Relaxed structures from a DFT study of one Zn atom on free-standing pristine monolayer 1H-WSe2

They can include metastable forms and reference structures, such as a clean host or a free molecule. Learned potentials proposed many of the starting structures, and made any amorphous part.

A slab (Se54W27Zn), relaxed in r2SCAN+rVV10:
82
Lattice="14.8463 8.5715 0 -14.8463 8.5715 0 0 0 17" pbc="T T F"
Se -1.649 0.955 5.343
Se 1.647 0.954 5.343
Se -6.601 3.813 5.34
Se -3.301 3.814 5.339
Se -0.001 3.81 5.343
Se 3.298 3.814 5.339
Se 6.599 3.813 5.339
Se -11.551 6.671 5.343
Se -8.251 6.671 5.341
Se -4.95 6.67 5.34
Se -1.651 6.668 5.341
Se 1.648 6.668 5.341
Se 4.948 6.67 5.339
Se 8.248 6.671 5.34
Se 11.549 6.671 5.343
Se -9.897 9.526 5.339
Se -6.599 9.527 5.34
Se -3.3 9.526 5.34
Se -0.001 9.525 5.34
Se 3.298 9.526 5.34
Se 6.596 9.527 5.339
Se 9.895 9.527 5.339
Se -4.948 12.385 5.34
Se -1.652 12.383 5.339
Se 1.649 12.383 5.339
Se 4.946 12.385 5.341
Se -0.001 15.243 5.343
W -3.303 1.909 7.002
W -0.001 1.907 7.011
W 3.301 1.909 7.002
W -8.25 4.766 7.006
W -4.951 4.766 7.005
W -1.651 4.764 7.007
W 1.649 4.764 7.007
W 4.948 4.766 7.005
W 8.248 4.766 7.006
W -13.199 7.622 7.012
W -9.9 7.623 7.007
W -6.6 7.623 7.006
W -3.301 7.622 7.006
W -0.001 7.621 7.006
W 3.298 7.622 7.006
W 6.597 7.622 7.006
W 9.897 7.623 7.007
W 13.196 7.623 7.011
W -8.248 10.48 7.005
W -4.949 10.48 7.006
W -1.651 10.478 7.006
W 1.648 10.478 7.006
W 4.947 10.48 7.006
W 8.246 10.48 7.005
W -3.299 13.337 7.007
W -0.001 13.333 7.003
W 3.297 13.337 7.008
Se -1.656 0.959 8.673
Se 1.654 0.959 8.673
Se -6.6 3.813 8.671
Se -3.302 3.813 8.672
Se -0.001 3.813 8.676
Se 3.3 3.813 8.671
Se 6.598 3.813 8.671
Se -11.548 6.669 8.676
Se -8.249 6.67 8.672
Se -4.95 6.67 8.672
Se -1.651 6.669 8.672
Se 1.649 6.669 8.672
Se 4.948 6.67 8.672
Se 8.247 6.67 8.672
Se 11.545 6.67 8.676
Se -9.898 9.529 8.672
Se -6.599 9.527 8.672
Se -3.3 9.526 8.672
Se -0.001 9.526 8.672
Se 3.298 9.526 8.672
Se 6.597 9.527 8.671
Se 9.895 9.529 8.672
Se -4.949 12.384 8.672
Se -1.65 12.382 8.672
Se 1.647 12.382 8.672
Se 4.947 12.384 8.673
Se -0.001 15.235 8.673
Zn -0.001 0.005 11.661

A slab (Se54W27Zn), relaxed in r2SCAN+rVV10:
82
Lattice="14.8463 8.5715 0 -14.8463 8.5715 0 0 0 17" pbc="T T F"
Se -1.647 0.954 5.402
Se 1.645 0.954 5.402
Se -6.6 3.81 5.396
Se -3.3 3.81 5.397
Se -0.001 3.805 5.402
Se 3.298 3.81 5.397
Se 6.598 3.81 5.396
Se -11.549 6.667 5.397
Se -8.25 6.667 5.396
Se -4.95 6.667 5.396
Se -1.651 6.665 5.397
Se 1.649 6.665 5.397
Se 4.948 6.667 5.396
Se 8.248 6.667 5.396
Se 11.547 6.667 5.397
Se -9.9 9.525 5.397
Se -6.6 9.524 5.396
Se -3.3 9.524 5.396
Se -0.001 9.523 5.396
Se 3.298 9.524 5.396
Se 6.598 9.524 5.396
Se 9.897 9.525 5.397
Se -4.95 12.381 5.396
Se -1.65 12.381 5.396
Se 1.648 12.381 5.396
Se 4.947 12.381 5.396
Se -0.001 15.238 5.397
W -3.301 1.907 7.063
W -0.001 1.905 7.075
W 3.299 1.907 7.063
W -8.25 4.762 7.062
W -4.951 4.763 7.063
W -1.653 4.762 7.063
W 1.65 4.762 7.063
W 4.949 4.763 7.063
W 8.247 4.762 7.062
W -9.9 7.62 7.063
W -6.6 7.619 7.062
W -3.301 7.619 7.062
W -0.001 7.618 7.063
W 3.299 7.619 7.062
W 6.598 7.619 7.062
W 9.897 7.62 7.063
W 13.197 7.618 7.063
W -8.249 10.477 7.062
W -4.95 10.476 7.062
W -1.651 10.476 7.062
W 1.648 10.476 7.062
W 4.948 10.476 7.062
W 8.247 10.477 7.062
W -3.3 13.333 7.062
W -0.001 13.332 7.063
W 3.298 13.333 7.062
W 1.647 16.189 7.063
Se -6.6 3.81 8.728
Se -3.303 3.811 8.731
Se -0.001 3.816 8.733
Se 3.3 3.811 8.731
Se 6.598 3.81 8.728
Se -11.548 6.666 8.729
Se -8.25 6.667 8.728
Se -4.951 6.667 8.728
Se -1.651 6.667 8.729
Se 1.649 6.667 8.729
Se 4.949 6.667 8.728
Se 8.247 6.667 8.728
Se 11.546 6.666 8.729
Se -13.192 9.52 8.733
Se -9.898 9.524 8.729
Se -6.599 9.524 8.728
Se -3.3 9.524 8.728
Se -0.001 9.523 8.728
Se 3.298 9.524 8.728
Se 6.597 9.524 8.728
Se 9.895 9.524 8.729
Se 13.19 9.521 8.733
Se -4.95 12.381 8.728
Se -1.651 12.38 8.728
Se 1.649 12.38 8.728
Se 4.948 12.381 8.728
Se -0.001 15.236 8.731
Zn -0.001 1.903 11.604

A slab (Se54W27Zn), relaxed in r2SCAN+rVV10:
82
Lattice="14.8463 8.5715 0 -14.8463 8.5715 0 0 0 17" pbc="T T F"
Se 1.632 0.943 5.398
Se -3.321 3.798 5.393
Se -0.022 3.798 5.394
Se 3.278 3.794 5.398
Se 6.577 3.798 5.394
Se -8.27 6.656 5.393
Se -4.971 6.656 5.393
Se -1.671 6.655 5.393
Se 1.628 6.654 5.393
Se 4.928 6.654 5.393
Se 8.227 6.655 5.393
Se 11.527 6.656 5.393
Se -9.922 9.514 5.398
Se -6.621 9.513 5.393
Se -3.321 9.512 5.392
Se -0.021 9.512 5.392
Se 3.278 9.511 5.393
Se 6.577 9.512 5.392
Se 9.877 9.512 5.392
Se 13.176 9.513 5.393
Se -4.97 12.37 5.393
Se -1.671 12.369 5.392
Se 1.628 12.369 5.393
Se 4.927 12.369 5.393
Se 8.226 12.37 5.392
Se -0.02 15.227 5.393
Se 3.278 15.226 5.394
W -0.022 1.895 7.06
W 3.278 1.893 7.071
W -4.971 4.75 7.058
W -1.672 4.751 7.059
W 1.626 4.75 7.06
W 4.929 4.75 7.06
W 8.228 4.751 7.059
W -9.92 7.606 7.06
W -6.62 7.608 7.059
W -3.321 7.608 7.058
W -0.022 7.608 7.059
W 3.278 7.607 7.059
W 6.578 7.608 7.059
W 9.877 7.608 7.058
W 13.176 7.608 7.059
W -8.268 10.466 7.06
W -4.97 10.465 7.059
W -1.671 10.465 7.058
W 1.628 10.464 7.058
W 4.927 10.464 7.058
W 8.227 10.465 7.058
W 11.526 10.465 7.059
W -3.32 13.322 7.058
W -0.021 13.321 7.059
W 3.278 13.321 7.059
W 6.577 13.321 7.059
W 1.629 16.177 7.06
Se 1.623 0.938 8.73
Se -3.321 3.798 8.725
Se -0.023 3.799 8.727
Se 3.278 3.804 8.73
Se 6.579 3.799 8.727
Se -8.269 6.654 8.725
Se -4.97 6.655 8.725
Se -1.672 6.656 8.725
Se 1.627 6.656 8.725
Se 4.928 6.656 8.726
Se 8.228 6.656 8.725
Se 11.526 6.655 8.724
Se -9.913 9.509 8.73
Se -6.619 9.513 8.725
Se -3.32 9.512 8.725
Se -0.022 9.512 8.725
Se 3.278 9.512 8.725
Se 6.577 9.512 8.725
Se 9.876 9.512 8.725
Se 13.175 9.513 8.725
Se -4.969 12.37 8.725
Se -1.671 12.369 8.725
Se 1.628 12.368 8.725
Se 4.928 12.368 8.725
Se 8.227 12.369 8.725
Se -0.021 15.226 8.725
Se 3.278 15.224 8.727
Zn 3.281 1.895 11.608
